Relaxed surfaces of Ca2SnS4 (Cmcm)

Miller indices refer to the conventional cell with roughly a = 7.6 Å, b = 12.0 Å, c = 8.3 Å. A slab's termination, or an adsorbate's site, needn't be the most stable one. Unless it was free, the lattice is the bulk crystal's, which may come from another functional.

A (112) slab (12 Ca, 24 S and 6 Sn atoms), relaxed in r2SCAN+rVV10 with the first 14 atoms held:
42
Lattice="7.0233 0 0 -0.862 15.2249 0 0 0 27.133" pbc="T T F"
S 5.418 6.319 12.566
S 0.328 10.426 12.631
S 3.892 2.617 12.764
S 1.475 14.18 12.935
Ca 6.618 2.238 13.02
Sn 2.648 9.836 13.029
Ca 3.081 5.233 13.566
Ca 6.161 12.846 13.566
Sn 3.513 0.63 14.104
Ca -0.456 8.228 14.113
S 3.824 11.511 14.198
S 2.27 7.849 14.369
S 5.833 0.04 14.502
S 0.744 4.147 14.567
S 0.181 13.076 8.737
S 4.648 0.625 8.853
S 4.799 5.083 9.106
S 0.356 8.099 9.493
Sn 5.717 14.705 9.735
Ca 3.286 2.83 10.011
Ca 2.925 7.032 9.967
Ca 6.126 10.778 10.181
Ca 2.173 14.185 10.317
Sn 6.499 6.099 10.451
S 0.954 1.257 10.61
S 1.547 4.903 11.036
S 3.764 9.427 10.952
S 4.659 13.1 11.198
S 0.64 12.591 15.935
S 4.615 5.563 16.097
S 2.397 1.039 16.181
S 5.207 9.209 16.523
Sn 6.685 4.367 16.682
Ca 3.126 11.506 16.816
Ca -0.826 14.913 16.952
Ca 2.876 7.637 17.122
Ca 3.236 3.434 17.166
Sn -0.418 10.986 17.398
S 5.805 2.368 17.64
S 1.362 5.383 18.027
S 1.514 9.841 18.28
S 5.119 12.615 18.396

A (001) slab (16 Ca, 32 S and 8 Sn atoms), relaxed in r2SCAN+rVV10 with the first 30 atoms held:
56
Lattice="7.0233 0 0 -0.862 12.6232 0 0 0 32.0436" pbc="T T F"
Ca 0 0 11.766
Ca 3.081 6.312 11.766
S 0.744 4.852 11.989
S 3.824 11.163 11.989
S 6.212 1.72 13.894
Ca 3.486 2.178 13.894
Sn 6.591 4.117 13.894
S 4.271 4.828 13.894
S 2.27 8.032 13.894
Ca -0.456 8.489 13.894
Sn 2.648 10.429 13.894
S 0.328 11.14 13.894
S 0.744 4.852 15.799
S 3.824 11.163 15.799
Ca 0 0 16.022
Ca 3.081 6.312 16.022
S 2.337 1.46 16.244
S 5.418 7.771 16.244
S 5.833 1.483 18.15
Sn 3.513 2.194 18.15
Ca 6.618 4.134 18.15
S 3.892 4.591 18.15
S 1.89 7.795 18.15
Sn -0.43 8.506 18.15
Ca 2.675 10.446 18.15
S -0.051 10.903 18.15
S 2.337 1.46 20.055
S 5.418 7.771 20.055
Ca 0 0 20.278
Ca 3.081 6.312 20.278
S 1.873 1.958 7.923
S 5.42 9.587 7.873
Ca -0.403 12.13 8.057
S 1.745 7.422 9.412
S 5.6 0.875 9.464
Sn 3.524 2.187 9.643
Sn -0.175 8.809 9.66
Ca 0.08 3.289 9.826
Ca 3.385 9.624 9.811
S 4.49 4.333 9.929
S 0.857 10.97 10.138
S 5.327 8.026 11.364
S 2.144 1.697 11.543
S 0.937 4.615 20.5
S 3.915 10.909 20.68
S 1.361 7.965 21.905
S 5.614 1.979 22.115
Ca 3 3.023 22.217
Ca 5.857 9.311 22.232
Sn 6.58 4.125 22.4
Sn 2.393 10.126 22.383
S 4.504 5.437 22.58
S 0.473 11.513 22.631
Ca 2.622 6.804 23.986
S 1.207 4.353 24.121
S 3.822 9.348 24.171

A (111) slab (24 Ca, 48 S and 12 Sn atoms), relaxed in r2SCAN+rVV10 with the first 38 atoms held:
84
Lattice="11.0353 0 0 -3.9213 13.4882 0 0 0 30.2296" pbc="T T F"
Ca 8.465 6.144 12.098
Ca 6.504 12.889 12.098
S 8.964 3.451 12.466
S 7.004 10.195 12.466
Ca 6.565 1.909 12.58
Ca 4.605 8.653 12.58
S 4.166 0.367 12.694
S 2.206 7.111 12.694
Ca 2.705 4.417 13.062
Ca 0.745 11.161 13.062
S 5.25 3.96 13.885
S 3.289 10.704 13.885
S 0.472 0.912 14.075
S -1.489 7.656 14.075
Sn 2.69 0.332 14.62
Sn 0.729 7.076 14.62
S 7.691 0.996 15.039
S 5.73 7.74 15.039
Ca 9.848 2.863 15.115
Ca 7.887 9.607 15.115
S 0.97 4.73 15.191
S -0.991 11.474 15.191
Sn 5.971 5.394 15.61
Sn 4.01 12.138 15.61
S 8.189 4.814 16.155
S 6.228 11.559 16.155
S 3.411 1.766 16.344
S 1.45 8.51 16.344
Ca 5.955 1.309 17.168
Ca 3.995 8.053 17.168
S 4.494 5.359 17.535
S 2.534 12.103 17.535
Ca 2.095 3.817 17.65
Ca 0.135 10.561 17.65
S -0.303 2.276 17.764
S -2.264 9.02 17.764
Ca -1.765 6.326 18.132
Ca -3.725 13.07 18.132
S 4.125 11.399 7.456
S 6.631 4.662 7.622
S 7.249 10.128 8.419
Ca 6.202 12.869 8.441
S 9.742 2.217 8.503
S 3.28 6.558 8.605
S 1.154 13.447 8.609
Ca 6.928 2.204 8.713
Ca 4.816 8.898 8.723
Sn 5.232 5.361 9.338
Sn 2.842 11.971 9.373
S -1.063 5.928 9.887
Ca 1.156 7.525 10.14
Ca 3.23 1.226 10.226
S -2.722 12.913 10.207
Sn -0.702 3.609 10.361
Sn -2.636 10.444 10.445
S 5.079 3.248 10.614
S 2.868 9.853 10.558
S 8.065 0.045 10.746
S 1.61 3.344 10.836
S 6.131 7.113 10.806
S -0.397 9.843 10.849
S 7.097 2.627 19.381
S 0.569 5.358 19.424
S 5.091 9.127 19.394
S -1.365 12.425 19.484
S 1.621 9.222 19.616
S 3.833 2.617 19.672
Sn 9.336 2.026 19.785
Sn 7.402 8.862 19.868
Ca 3.47 11.244 20.004
S 5.5 13.046 20.023
Ca 5.544 4.945 20.089
S 7.763 6.542 20.343
Sn 3.858 0.499 20.857
Sn 1.468 7.109 20.891
Ca 1.884 3.572 21.507
Ca -0.228 10.266 21.516
S 3.42 5.912 21.625
S 1.625 12.512 21.621
S 7.993 10.253 21.727
S -0.549 2.342 21.81
Ca -3.424 13.089 21.788
S 0.069 7.808 22.608
S 2.575 1.071 22.774
